Relaxed structures: In0.6875Ga0.3125As/GaAs0.375Sb0.625 on In0.75Al0.25As(001)

Each layer is strained to the substrate's lattice, and an alloy is one quasirandom cell.

Bulk GaAs0.375Sb0.625, strained in its (001) plane (GaAs0.375Sb0.625), relaxed in r2SCAN+rVV10:
{"group": "Pm", "cell": {"a": 8.458, "b": 8.458, "c": 11.794, "beta": 90.0}, "sites": [["As", "1a", 0.0036, 0, 0.4323], ["As", "1a", 0.495, 0, 0.9428], ["As", "1a", 0.4976, 0, 0.4328], ["As", "1b", 0.4955, 0.5, 0.4328], ["As", "2c", 0.2549, 0.2468, 0.1923], ["Ga", "1a", 0.2521, 0, 0.3122], ["Ga", "1a", 0.2628, 0, 0.8176], ["Ga", "1a", 0.7357, 0, 0.8216], ["Ga", "1a", 0.75, 0, 0.3243], ["Ga", "1b", 0.25, 0.5, 0.8075], ["Ga", "1b", 0.2613, 0.5, 0.3054], ["Ga", "1b", 0.736, 0.5, 0.3167], ["Ga", "1b", 0.7502, 0.5, 0.8124], ["Ga", "2c", 0.0011, 0.2359, 0.5555], ["Ga", "2c", 0.0133, 0.2495, 0.0737], ["Ga", "2c", 0.4888, 0.2379, 0.065], ["Ga", "2c", 0.4978, 0.2494, 0.5473], ["Sb", "1a", 0.0033, 0, 0.942], ["Sb", "1b", 0.0018, 0.5, 0.4338], ["Sb", "1b", 0.0046, 0.5, 0.942], ["Sb", "1b", 0.4959, 0.5, 0.9412], ["Sb", "2c", 0.2533, 0.2455, 0.6829], ["Sb", "2c", 0.7459, 0.2458, 0.6835], ["Sb", "2c", 0.7472, 0.2465, 0.1911]]}

A superlattice of the two layers (35 As, 30 Ga, 18 In and 13 Sb atoms), relaxed in r2SCAN:
96
Lattice="8.4584 0 0 0 8.4584 0 0 0 35.4576" pbc="T T T"
Ga 4.196 0.018 0.601
In 4.197 4.219 0.578
In 0.03 0.076 0.714
In 0.032 4.147 0.653
As 2.254 0.019 2.143
As 6.206 0.028 2.071
As 6.322 4.2 2.108
As 2.137 4.211 2.183
In 6.302 6.341 3.611
In 2.18 2.117 3.736
In 6.276 2.118 3.695
In 2.162 6.343 3.691
As 8.431 6.355 5.136
As 8.447 2.105 5.186
As 4.265 6.243 5.268
As 4.24 2.22 5.355
In 8.432 4.252 6.717
In 4.254 8.431 6.732
In 8.428 8.438 6.714
Ga 4.254 4.264 6.753
As 6.242 4.232 8.241
As 2.215 4.329 8.157
As 2.11 8.361 8.216
As 6.344 0 8.301
In 2.149 2.122 9.621
Ga 6.305 2.115 9.62
Ga 2.152 6.342 9.607
Ga 6.312 6.344 9.608
As 8.454 6.317 10.888
As 8.35 2.138 10.982
As 4.242 6.426 11.016
As 4.334 2.026 11.104
In 4.271 4.25 12.528
In 8.419 4.258 12.51
Ga 4.269 8.434 12.498
In 8.426 8.428 12.459
As 2.206 8.447 13.871
As 2.109 4.233 13.994
As 6.26 8.425 13.986
As 6.353 4.252 14.114
In 2.117 2.078 15.466
In 2.141 6.373 15.494
In 6.343 2.077 15.577
In 6.328 6.374 15.642
As 0.054 2.087 17.098
As 4.178 2.104 17.08
As 0.065 6.368 17.112
As 4.172 6.354 17.15
Ga 4.123 0.032 18.449
Ga 0.116 4.228 18.429
Ga 4.126 4.199 18.432
Ga 0.117 -0.001 18.473
As 2.133 0.014 19.914
Sb 6.336 0.013 19.884
As 2.128 4.213 19.891
Sb 6.341 4.214 19.865
Ga 2.183 6.339 21.244
Ga 2.123 2.118 21.301
Ga 6.345 2.118 21.429
Ga 6.251 6.339 21.374
As 0.025 2.116 22.725
As 4.21 2.117 22.72
As 4.193 6.341 22.721
Sb 0.015 6.343 22.78
Ga 4.212 0.005 24.079
Ga 4.212 4.224 24.078
Ga 0.009 0.128 24.19
Ga 0.008 4.101 24.189
Sb 2.144 0.04 25.691
Sb 6.308 0.038 25.697
Sb 2.145 4.189 25.683
Sb 6.307 4.192 25.691
Ga 2.113 6.338 27.161
Ga 6.348 6.34 27.214
Ga 2.221 2.121 27.281
Ga 6.225 2.12 27.324
As 4.19 2.122 28.748
Sb 4.198 6.339 28.731
Sb 0.027 2.128 28.758
Sb 0.037 6.331 28.755
Ga 4.142 0.107 30.177
Ga 4.14 4.125 30.2
Ga 0.113 0.003 30.291
Ga 0.106 4.226 30.345
As 2.166 0.031 31.667
Sb 6.318 0.033 31.668
As 2.18 4.2 31.72
Sb 6.294 4.198 31.732
Ga 2.242 6.372 33.023
Ga 2.146 2.087 33.117
Ga 6.189 6.374 33.182
Ga 6.332 2.084 33.286
As 0.049 2.093 34.502
Sb 0.027 6.36 34.465
As 4.195 2.014 34.579
As 4.176 6.448 34.59
